Relaxed structures from a DFT study of an O vacancy near the interface of amorphous HfO2 on amorphous InGaZn4O7

They can include metastable forms and reference structures, such as a clean host or a free molecule. Learned potentials proposed many of the starting structures, and made any amorphous part.

A periodic cell (Ga11Hf40In11O156Zn44), relaxed in r2SCAN:
262
Lattice="11 0 0 0 11 0 0 0 26.5684" pbc="T T T"
O 4.493 8.626 0.095
O 3.039 6.487 0.61
O 10.939 7.098 0.611
In 1.473 2.624 0.843
O 6.919 9.097 0.922
Zn 7.352 7.193 1.125
Zn 10.803 10.862 1.095
O 1.854 10.037 1.17
O 6.215 5.606 1.276
Zn 5.885 1.84 1.439
Zn 2.931 8.443 1.358
O 5.147 0.012 1.535
O 1.405 4.58 1.467
In 8.235 10.614 1.714
Zn 4.439 5.965 1.946
O 10.83 1.815 2.021
Zn 3.28 0.099 2.089
Zn 10.255 7.793 2.293
O 7.63 1.585 2.435
O 2.593 1.887 2.464
O 5.25 3.396 2.454
Zn 5.621 9.223 2.468
O 8.851 4.199 2.686
Zn 6.879 4.369 2.68
Ga 9.22 2.421 2.788
O 8.442 7.294 2.793
O 4.292 7.869 2.761
Zn 1.486 5.2 3.259
O 3.45 5.508 3.636
O 7.031 9.986 3.63
Zn 0.926 1.89 3.7
In 3.696 3.24 3.738
O 0.11 6.477 3.715
O 10.323 9.097 3.942
O 3.934 10.615 3.959
In 8.977 5.72 4.16
Zn 5.754 0.279 4.336
O 9.905 1.875 4.511
O 1.7 3.555 4.456
Ga 3.732 7.191 4.45
Zn 8.204 8.707 4.455
O 7.004 4.914 4.611
O 2.221 8.353 4.577
Zn 10.094 10.921 4.601
Ga 0.45 7.909 4.849
O 5.003 2.094 4.999
O 1.24 0.317 5.067
Ga 2.719 10.071 5.16
Zn 6.339 3.384 5.485
O 8.239 7.21 5.686
O 5.047 7.437 5.684
O 9.969 4.943 5.887
Zn 0.961 4.657 5.957
Zn 9.513 3.04 6.101
Zn 6.482 6.163 6.112
O 8.893 10.422 6.074
O 5.982 10.883 6.361
O 2.205 6.025 6.455
Ga 1.147 1.337 6.63
O 0.055 7.932 6.628
Zn 4.635 1.317 6.742
O 7.72 2.434 6.737
Zn 5.343 9.032 6.743
Ga 7.664 0.511 6.908
O 0.389 2.961 6.945
O 5.319 4.525 6.892
O 3.317 9.584 6.864
In 9.431 6.568 7.341
Zn 10.139 9.574 7.344
O 2.82 1.182 7.403
Zn 3.653 5.264 7.474
O 0.143 0.24 7.729
Zn 1.88 7.542 7.686
O 7.6 5.53 7.981
O 6.328 8.354 8.339
In 6.561 3.652 8.419
Ga 2.651 10.46 8.449
O 5.214 2.019 8.49
O 7.701 0.268 8.727
Zn 0.631 3.886 8.723
O 10.676 5.578 8.743
O 9.383 8.4 8.758
O 2.585 4.127 8.928
O 3.509 6.878 8.884
O 1.507 9.047 8.887
Zn 3.305 2.343 9.206
Ga 0.24 0.924 9.445
Zn 4.615 8.368 9.44
Zn 5.749 0.542 9.593
In 6.709 6.463 9.609
O 4.196 10.262 9.584
O 2.039 0.76 9.838
O 10.667 2.591 9.821
In 7.693 9.347 9.796
O 5.353 4.877 10.052
In 10.937 8.945 10.304
Zn 8.281 1.346 10.409
O 7.369 3.105 10.4
O 10.101 10.883 10.394
In 3.303 5.488 10.464
Ga 10.268 5.918 10.476
O 8.414 6.122 10.88
O 6.043 8.003 10.855
O 4.069 2.092 11.045
O 0.52 7.116 11.089
O 6.899 10.992 11.083
Zn 5.58 3.329 11.368
O 8.926 8.876 11.505
In 3.331 10.981 11.521
Zn 8.406 4.261 11.621
O 10.408 4.548 11.726
Zn 10.767 2.624 11.78
O 1.587 9.795 11.937
O 2.278 4.59 12.089
O 3.713 6.877 12.122
Zn 2.067 7.952 12.162
O 9.079 1.598 12.291
Zn 9.413 10.627 12.256
Zn 2.743 2.663 12.401
Zn 8.287 7.39 12.539
Ga 5.167 7.95 12.569
O 4.71 9.739 12.588
Zn 6.383 10.776 12.934
O 1.014 1.817 12.988
Zn 0.577 5.448 13.055
O 5.141 4.007 13.165
O 6.541 7.037 13.426
O 3.71 0.94 13.466
O 8.17 4.105 13.55
Zn 3.487 5.128 13.61
Zn 1.052 10.864 13.689
O 6.534 1.612 13.778
O 1.393 7.122 13.775
Ga 8.262 2.271 13.853
O 9.546 6.673 13.859
O 10.21 9.981 13.893
Zn 6.469 5.094 13.969
Zn 10.746 8.126 14.309
O 7.151 9.601 14.302
O 2.953 3.212 14.396
O 10.939 4.27 14.624
Zn 4.087 10.272 14.605
Hf 4.804 2.235 14.68
O 4.521 8.227 14.744
O 2.189 9.748 14.894
Hf 1.14 2.697 14.99
O 9.305 1.524 15.173
Hf 9.271 5.255 15.296
O 3.114 5.765 15.437
Hf 2.588 7.723 15.411
Hf 8.738 10.324 15.389
Hf 6.503 7.85 15.548
O 7.253 5.897 15.601
O 0.971 0.877 15.654
O 4.77 0.692 16.033
O 5.107 3.771 16.035
O 0.647 7.97 16.136
O 8.464 8.343 16.119
O 8.192 3.763 16.213
O 7.537 0.461 16.57
O 10.235 10.002 16.66
O 1.866 3.295 16.815
Hf 1.307 10.264 16.866
O 5.384 6.569 17.031
Hf 3.404 4.631 17.108
O 9.812 6.013 17.068
O 5.872 9.097 17.061
Hf 8.743 2.082 17.199
O 2.901 8.749 17.194
Hf 6.615 4.721 17.368
Hf 10.115 8.002 17.456
Hf 5.834 0.062 17.689
O 10.276 3.512 18.026
O 1.941 0.636 18.162
Hf 4.459 7.912 18.219
O 10.153 1.039 18.295
O 7.244 2.836 18.311
O 2.995 6.209 18.329
Hf 0.919 2.285 18.509
O 4.904 4.273 18.496
O 0.381 9.333 18.628
O 7.715 5.81 18.72
O 8.787 8.652 18.924
O 7.477 0.237 19.039
O 4.638 9.892 18.997
Hf 9.609 5.114 19.139
O 5.103 1.478 19.227
O 2.325 3.786 19.217
O 0.273 6.732 19.213
Hf 9.37 10.603 19.535
O 5.67 7.436 19.849
Hf 4.211 3.23 20.075
Hf 1.857 5.641 20.082
Hf 7.215 1.978 20.301
O 8.67 3.617 20.329
Hf 7.693 7.683 20.298
Hf 1.134 8.777 20.357
O 0.599 2.021 20.51
O 2.809 7.54 20.589
Hf 4.365 10.971 20.617
O 10.956 4.67 20.74
O 8.981 1.091 20.857
O 8.998 6.384 20.919
O 2.429 10.234 20.995
O 10.929 10.363 20.999
O 5.925 3.426 21.085
O 3.338 1.681 21.178
O 3.556 4.904 21.246
O 8.406 9.524 21.291
O 6.16 0.549 21.466
Hf 9.972 2.749 21.578
Hf 4.732 7.382 21.687
Hf 1.572 0.866 21.919
O 0.119 7.886 21.904
O 4.815 9.433 21.889
O 6.789 7.982 22.192
O 1.471 5.856 22.336
Hf 10.267 5.876 22.416
O 5.757 5.891 22.641
O 7.888 2.58 22.653
Hf 9.893 9.975 22.75
Hf 6.63 10.061 22.754
O 1.702 3.007 22.865
O 10.763 1.149 22.96
Hf 6.523 4.059 22.965
O 10.336 3.951 23.202
Hf 2.886 4.483 23.16
O 3.626 7.537 23.387
O 8.345 5.54 23.452
Hf 1.587 7.655 23.479
O 4.63 3.405 23.581
O 0.825 9.607 23.588
O 8.324 10.93 23.6
O 9.033 8.341 23.753
O 2.289 0.753 23.886
Hf 7.157 7.095 24.107
O 5.76 0.569 24.247
O 0.033 6.664 24.441
Hf 0.496 2.432 24.538
O 6.191 8.927 24.533
Hf 7.743 1.538 24.711
O 2.528 5.71 24.77
Hf 4.028 1.806 24.861
Zn 9.165 4.188 24.883
O 7.185 3.61 24.956
O 9.528 2.162 25.149
O 5.667 6.125 25.215
Hf 3.989 7.185 25.439
O 2.108 8.305 25.37
Hf 1.721 10.36 25.43
O 2.424 2.986 25.453
Hf 9.942 7.988 25.555
O 0.054 4.155 25.739
O 3.693 0.028 25.843
O 8.224 7.066 25.926
O 10.662 9.76 25.969
O 0.801 1.069 26.14
Hf 5.654 10.238 26.119
O 5.106 2.592 26.331
Zn 5.922 4.396 26.28
O 7.314 0.507 26.393
Hf 1.18 5.705 26.394

A periodic cell (Ga11Hf40In11O156Zn44), relaxed in r2SCAN:
262
Lattice="11 0 0 0 11 0 0 0 26.5684" pbc="T T T"
O 4.498 8.603 0.084
O 2.976 6.522 0.643
O 10.925 7.208 0.57
In 1.453 2.602 0.843
O 6.958 9.057 0.861
Zn 7.36 7.147 1.097
Zn 10.955 10.862 1.126
O 1.828 10.035 1.159
O 6.193 5.582 1.291
Zn 2.925 8.469 1.344
Zn 5.967 1.772 1.423
O 1.339 4.575 1.479
In 8.34 10.558 1.51
O 5.147 10.976 1.47
Zn 4.439 6.036 1.926
O 10.872 1.753 2.045
Zn 3.3 0.105 2.065
O 7.768 1.474 2.313
Zn 10.248 7.862 2.27
Zn 5.674 9.23 2.413
O 2.613 1.889 2.454
O 5.368 3.273 2.52
O 8.87 4.173 2.687
Zn 6.899 4.378 2.69
Ga 9.258 2.402 2.784
O 8.455 7.286 2.764
O 4.314 7.904 2.755
Zn 1.515 5.218 3.254
O 3.487 5.513 3.612
O 7.079 9.997 3.575
Zn 0.974 1.9 3.722
In 3.742 3.231 3.716
O 0.128 6.511 3.683
O 10.33 9.142 3.924
O 3.949 10.636 3.943
In 9.009 5.729 4.139
Zn 5.78 0.245 4.336
O 1.745 3.568 4.449
Ga 3.756 7.203 4.439
Zn 8.198 8.719 4.448
O 9.93 1.881 4.515
O 7.042 4.914 4.618
O 2.239 8.366 4.567
Zn 10.126 10.938 4.659
Ga 0.46 7.937 4.823
O 5.022 2.081 5.014
O 1.262 0.325 5.074
Ga 2.748 10.08 5.152
Zn 6.347 3.385 5.478
O 8.264 7.22 5.665
O 5.072 7.441 5.673
Zn 0.993 4.666 5.949
O 10 4.956 5.867
Zn 9.53 3.058 6.101
Zn 6.507 6.165 6.108
O 8.902 10.418 6.085
O 2.235 6.037 6.441
O 6.007 10.873 6.353
Ga 1.169 1.348 6.639
O 0.07 7.945 6.603
Zn 4.657 1.309 6.747
O 7.742 2.438 6.735
Zn 5.362 9.026 6.75
Ga 7.68 0.517 6.915
O 0.413 2.976 6.934
O 5.337 4.529 6.888
O 3.343 9.592 6.856
In 9.449 6.578 7.328
O 2.839 1.182 7.409
Zn 10.165 9.578 7.355
Zn 3.673 5.272 7.476
O 0.138 0.264 7.721
Zn 1.897 7.55 7.669
O 7.617 5.539 7.97
O 6.344 8.351 8.341
In 6.575 3.658 8.417
Ga 2.671 10.461 8.448
O 5.234 2.019 8.489
O 7.711 0.27 8.731
Zn 0.646 3.891 8.721
O 10.687 5.58 8.732
O 9.401 8.398 8.752
O 2.601 4.132 8.923
O 3.517 6.884 8.881
O 1.504 9.06 8.858
Zn 3.321 2.347 9.206
Ga 0.251 0.927 9.446
Zn 4.631 8.365 9.449
Zn 5.758 0.547 9.606
In 6.728 6.463 9.61
O 4.208 10.26 9.584
O 2.05 0.76 9.835
O 10.681 2.596 9.816
In 7.709 9.347 9.795
O 5.364 4.881 10.044
In 10.957 8.948 10.307
Zn 8.288 1.352 10.413
O 7.382 3.113 10.399
O 10.109 10.882 10.386
In 3.312 5.492 10.465
Ga 10.283 5.919 10.469
O 8.431 6.12 10.878
O 6.057 8.002 10.858
O 4.084 2.092 11.04
O 0.542 7.113 11.072
O 6.914 10.99 11.085
Zn 5.59 3.337 11.367
O 8.942 8.868 11.498
In 3.337 10.98 11.521
Zn 8.42 4.263 11.63
O 10.422 4.552 11.722
Zn 10.778 2.627 11.777
O 1.593 9.79 11.925
O 2.292 4.589 12.091
O 3.722 6.88 12.114
Zn 2.076 7.948 12.164
Zn 9.417 10.626 12.246
O 9.089 1.599 12.291
Zn 2.753 2.661 12.399
Zn 8.307 7.386 12.544
Ga 5.175 7.947 12.575
O 4.718 9.737 12.583
Zn 6.387 10.778 12.935
O 1.024 1.821 12.979
Zn 0.578 5.441 13.065
O 5.151 4.005 13.167
O 6.555 7.023 13.418
O 3.72 0.939 13.458
O 8.188 4.101 13.558
Zn 3.494 5.12 13.621
Zn 1.054 10.866 13.687
O 6.547 1.61 13.781
O 1.396 7.115 13.771
Ga 8.278 2.269 13.862
O 9.556 6.662 13.875
O 10.217 9.973 13.875
Zn 6.488 5.083 13.972
Zn 10.752 8.122 14.319
O 7.169 9.585 14.28
O 2.962 3.206 14.398
O 10.944 4.267 14.634
Zn 4.088 10.263 14.598
Hf 4.813 2.232 14.68
O 4.528 8.209 14.724
O 2.192 9.729 14.88
Hf 1.15 2.695 14.996
O 9.322 1.52 15.18
Hf 9.288 5.253 15.332
O 3.112 5.755 15.447
Hf 2.586 7.713 15.408
Hf 8.748 10.323 15.37
Hf 6.516 7.837 15.527
O 0.99 0.861 15.616
O 7.271 5.886 15.606
O 4.772 0.683 16.021
O 5.111 3.762 16.041
O 0.653 7.941 16.148
O 8.475 8.339 16.109
O 8.21 3.752 16.23
O 7.54 0.456 16.547
O 10.256 9.994 16.617
O 1.857 3.3 16.822
Hf 1.317 10.267 16.862
O 5.386 6.555 17.01
O 5.885 9.093 17.017
Hf 3.401 4.631 17.131
O 9.826 6.017 17.113
Hf 8.747 2.056 17.219
O 2.904 8.755 17.185
Hf 6.61 4.7 17.371
Hf 10.105 8.024 17.454
Hf 5.847 0.061 17.673
O 1.957 0.665 18.109
O 10.271 3.499 18.056
Hf 4.479 7.916 18.181
O 10.162 1.016 18.3
O 7.252 2.843 18.325
O 2.995 6.216 18.346
Hf 0.919 2.277 18.529
O 4.899 4.252 18.508
O 0.342 9.373 18.639
O 7.697 5.802 18.733
O 8.761 8.652 18.91
O 7.494 0.261 19.014
O 4.707 9.871 18.971
O 5.089 1.472 19.214
O 2.324 3.777 19.235
Hf 9.582 5.092 19.171
O 0.299 6.811 19.311
Hf 9.365 10.588 19.58
O 5.638 7.402 19.821
Hf 4.194 3.202 20.093
Hf 1.852 5.646 20.101
Hf 7.217 1.972 20.309
Hf 7.672 7.66 20.273
O 8.666 3.62 20.368
Hf 1.068 8.751 20.367
O 0.634 1.965 20.531
Hf 4.36 10.948 20.581
O 10.956 4.655 20.738
O 2.745 7.544 20.667
O 2.404 10.266 20.697
O 8.988 1.109 20.843
O 8.994 6.381 20.914
O 5.91 3.397 21.103
O 10.882 10.318 21.061
O 3.345 1.644 21.217
O 3.577 4.956 21.224
O 8.371 9.499 21.292
O 6.173 0.506 21.433
Hf 10.015 2.722 21.577
Hf 4.704 7.346 21.657
Hf 1.58 0.722 21.908
O 4.754 9.412 21.883
O 0.006 7.928 22.036
O 6.73 7.943 22.135
O 1.432 5.884 22.332
Hf 10.23 5.872 22.44
O 5.748 5.856 22.644
O 7.875 2.52 22.659
Hf 6.659 10.006 22.681
O 1.721 3.139 22.91
Hf 9.967 9.847 22.893
O 10.807 1.133 22.965
Hf 6.542 4.03 22.973
O 10.323 3.932 23.208
Hf 2.925 4.574 23.153
O 1.399 9.728 23.159
O 8.287 5.449 23.42
O 3.62 7.374 23.381
Hf 1.603 7.687 23.441
O 4.624 3.428 23.614
O 8.329 10.847 23.57
O 8.91 8.157 23.682
O 2.305 0.929 23.882
Hf 7.096 7.032 24.053
O 5.768 0.584 24.241
Hf 0.534 2.439 24.514
O 0.009 6.663 24.46
O 6.169 8.889 24.484
Hf 7.782 1.491 24.641
O 2.491 5.666 24.84
Hf 4.065 1.842 24.869
Zn 9.153 4.138 24.896
O 7.181 3.556 24.965
O 10.63 9.699 24.959
O 9.553 2.13 25.129
O 5.606 6.075 25.227
Hf 1.796 10.405 25.212
O 2.105 8.344 25.311
Hf 3.95 7.15 25.454
Hf 9.859 7.941 25.504
O 2.413 2.924 25.561
O 0.035 4.141 25.757
O 3.702 10.982 25.751
O 8.17 6.952 25.879
Hf 5.658 10.204 26.045
O 0.768 0.94 26.114
O 7.337 0.444 26.33
Zn 5.92 4.37 26.278
O 5.107 2.578 26.38
Hf 1.127 5.71 26.408

A periodic cell (Ga11Hf40In11O156Zn44, charge +1, net moment 1 μB), relaxed in r2SCAN:
262
Lattice="11 0 0 0 11 0 0 0 26.5684" pbc="T T T"
O 4.502 8.608 0.12
O 2.972 6.518 0.641
O 10.931 7.223 0.567
In 1.473 2.64 0.815
O 6.959 9.035 0.882
Zn 7.359 7.118 1.1
Zn 0.069 10.954 1.124
O 1.816 10.017 1.193
O 6.178 5.576 1.296
Zn 5.877 1.815 1.43
Zn 2.909 8.44 1.373
O 1.315 4.589 1.47
O 5.178 10.974 1.494
In 8.099 10.626 1.639
Zn 4.426 6.026 1.948
O 10.836 1.727 2.028
Zn 3.308 0.106 2.058
Zn 10.238 7.741 2.275
O 7.733 1.548 2.364
O 2.594 1.89 2.435
Zn 5.615 9.178 2.433
O 5.34 3.3 2.535
O 8.871 4.2 2.694
Zn 6.888 4.391 2.702
Ga 9.26 2.439 2.815
O 8.434 7.282 2.772
O 4.27 7.872 2.799
Zn 1.494 5.212 3.248
O 3.462 5.488 3.614
O 7.049 9.998 3.568
Zn 0.968 1.898 3.714
In 3.72 3.236 3.738
O 0.113 6.511 3.688
O 10.302 9.172 3.855
O 3.932 10.64 3.934
In 8.981 5.737 4.174
Zn 5.746 0.255 4.346
O 1.72 3.566 4.442
O 9.944 1.9 4.52
Ga 3.685 7.149 4.513
O 2.208 8.384 4.538
Zn 8.207 8.761 4.497
O 7.028 4.916 4.627
Zn 10.15 10.951 4.689
Ga 0.43 7.973 4.792
O 5.011 2.085 5.014
O 1.248 0.328 5.069
Ga 2.736 10.078 5.148
Zn 6.346 3.382 5.491
O 8.254 7.233 5.672
O 5.057 7.434 5.679
Zn 1.008 4.707 5.947
O 10.008 4.976 5.879
Zn 9.541 3.077 6.128
Zn 6.492 6.166 6.129
O 8.881 10.389 6.055
O 2.298 6.094 6.343
O 5.998 10.869 6.343
Ga 1.163 1.371 6.634
O 0.063 7.968 6.573
O 7.749 2.432 6.72
Zn 4.661 1.319 6.754
Zn 5.352 9.019 6.753
O 3.315 9.556 6.85
Ga 7.678 0.511 6.906
O 0.438 3.013 6.926
O 5.323 4.524 6.886
In 9.444 6.6 7.34
O 2.835 1.163 7.383
Zn 10.18 9.595 7.367
Zn 3.671 5.3 7.48
Zn 1.94 7.624 7.603
O 0.068 0.328 7.691
O 7.602 5.551 7.96
O 6.339 8.357 8.338
In 6.56 3.671 8.425
Ga 2.671 10.476 8.445
O 5.223 2.026 8.489
O 7.703 0.274 8.719
Zn 0.639 3.904 8.727
O 10.681 5.59 8.727
O 9.396 8.408 8.742
O 1.456 9.109 8.81
O 2.598 4.155 8.901
O 3.493 6.91 8.862
Zn 3.311 2.368 9.207
Ga 0.235 0.943 9.433
Zn 4.631 8.371 9.453
Zn 5.751 0.557 9.61
In 6.729 6.472 9.616
O 4.198 10.267 9.577
O 2.039 0.784 9.814
O 10.673 2.613 9.816
In 7.707 9.357 9.793
O 5.35 4.897 10.034
In 10.955 8.961 10.308
Zn 8.283 1.364 10.406
O 7.372 3.126 10.396
O 10.1 10.893 10.372
In 3.296 5.516 10.458
Ga 10.287 5.931 10.468
O 8.433 6.13 10.873
O 6.056 8.016 10.855
O 4.077 2.102 11.034
O 6.912 0.001 11.079
O 0.555 7.125 11.052
Zn 5.581 3.354 11.367
O 8.945 8.877 11.491
In 3.33 10.996 11.518
Zn 8.422 4.273 11.627
O 10.424 4.564 11.721
Zn 10.778 2.638 11.778
O 1.587 9.805 11.909
O 2.293 4.599 12.086
O 3.718 6.899 12.098
Zn 2.073 7.965 12.159
Zn 9.417 10.639 12.24
O 9.087 1.61 12.282
Zn 2.751 2.672 12.403
Zn 8.305 7.398 12.54
Ga 5.17 7.961 12.575
O 4.714 9.753 12.576
Zn 6.384 10.788 12.93
O 1.022 1.832 12.984
Zn 0.578 5.449 13.066
O 5.148 4.017 13.165
O 6.553 7.033 13.411
O 3.715 0.954 13.455
O 8.188 4.111 13.555
Zn 3.492 5.128 13.621
Zn 1.048 10.883 13.689
O 6.543 1.619 13.775
O 1.393 7.127 13.761
Ga 8.273 2.278 13.851
O 9.553 6.673 13.871
O 10.215 9.986 13.869
Zn 6.489 5.093 13.966
Zn 10.749 8.134 14.31
O 7.165 9.593 14.275
O 2.963 3.22 14.4
O 10.945 4.279 14.636
Zn 4.084 10.276 14.593
Hf 4.812 2.24 14.679
O 4.525 8.219 14.714
O 2.186 9.746 14.877
Hf 1.152 2.709 15.001
O 9.312 1.525 15.171
Hf 9.287 5.265 15.327
O 3.108 5.769 15.447
Hf 2.581 7.726 15.396
Hf 8.743 10.333 15.364
Hf 6.514 7.845 15.518
O 0.983 0.879 15.633
O 7.268 5.895 15.603
O 4.772 0.688 16.018
O 5.114 3.772 16.041
O 0.647 7.948 16.139
O 8.47 8.348 16.107
O 8.211 3.765 16.23
O 7.542 0.459 16.554
O 10.252 10.003 16.613
O 1.863 3.312 16.83
Hf 1.312 10.273 16.862
O 5.379 6.551 17.008
O 5.88 9.093 17.015
Hf 3.406 4.646 17.129
O 9.821 6.023 17.116
Hf 8.751 2.064 17.205
O 2.899 8.751 17.18
Hf 6.608 4.705 17.365
Hf 10.097 8.032 17.441
Hf 5.844 0.059 17.67
O 1.955 0.66 18.123
O 10.271 3.502 18.056
Hf 4.477 7.918 18.174
O 10.154 1.019 18.302
O 7.252 2.834 18.316
O 3 6.217 18.368
Hf 0.92 2.278 18.525
O 4.901 4.251 18.509
O 0.338 9.37 18.635
O 7.693 5.81 18.741
O 8.765 8.646 18.918
O 7.481 0.237 19.023
O 4.693 9.872 18.969
O 5.097 1.468 19.221
Hf 9.582 5.093 19.167
O 2.32 3.771 19.25
O 0.305 6.802 19.321
Hf 9.362 10.588 19.574
O 5.63 7.4 19.822
Hf 4.196 3.198 20.089
Hf 1.853 5.637 20.109
Hf 7.209 1.961 20.29
Hf 7.668 7.642 20.26
O 8.654 3.615 20.369
Hf 1.058 8.738 20.362
O 0.616 1.96 20.528
Hf 4.359 10.94 20.586
O 10.945 4.649 20.745
O 2.73 7.532 20.71
O 2.402 10.246 20.741
O 8.976 1.102 20.845
O 8.99 6.371 20.919
O 5.913 3.383 21.106
O 10.877 10.309 21.06
O 3.339 1.639 21.203
O 3.581 4.942 21.243
O 8.376 9.496 21.308
O 6.17 0.504 21.446
Hf 9.998 2.718 21.574
Hf 4.705 7.332 21.659
Hf 1.572 0.734 21.896
O 4.771 9.399 21.877
O 0.016 7.904 22.027
O 6.739 7.925 22.136
O 1.433 5.854 22.346
Hf 10.232 5.863 22.431
O 7.889 2.514 22.686
O 5.752 5.846 22.66
Hf 6.675 9.989 22.663
O 1.709 3.097 22.882
Hf 9.971 9.853 22.894
O 10.799 1.119 22.978
Hf 6.538 4.015 22.97
O 10.324 3.918 23.216
Hf 2.913 4.534 23.158
O 1.304 9.713 23.204
O 8.296 5.446 23.435
O 3.642 7.408 23.394
Hf 1.62 7.662 23.425
O 4.624 3.407 23.607
O 8.328 10.84 23.586
O 8.927 8.16 23.682
O 2.335 0.889 23.866
Hf 7.094 7.022 24.051
O 5.762 0.59 24.274
Hf 0.515 2.454 24.499
O 0.028 6.663 24.464
O 6.17 8.888 24.492
Hf 7.79 1.489 24.643
O 2.502 5.681 24.825
Hf 4.059 1.824 24.856
Zn 9.14 4.142 24.898
O 7.164 3.547 24.974
O 10.597 9.732 25.083
O 9.549 2.134 25.156
O 5.609 6.086 25.237
Hf 1.776 10.393 25.195
O 2.113 8.347 25.307
O 2.404 2.951 25.506
Hf 3.957 7.163 25.459
Hf 9.855 7.931 25.491
O 0.036 4.151 25.754
O 3.688 10.981 25.787
O 8.168 6.951 25.887
Hf 5.644 10.205 26.032
O 0.799 0.972 26.116
Zn 5.903 4.374 26.271
O 7.333 0.437 26.352
O 5.059 2.596 26.388
Hf 1.131 5.726 26.383
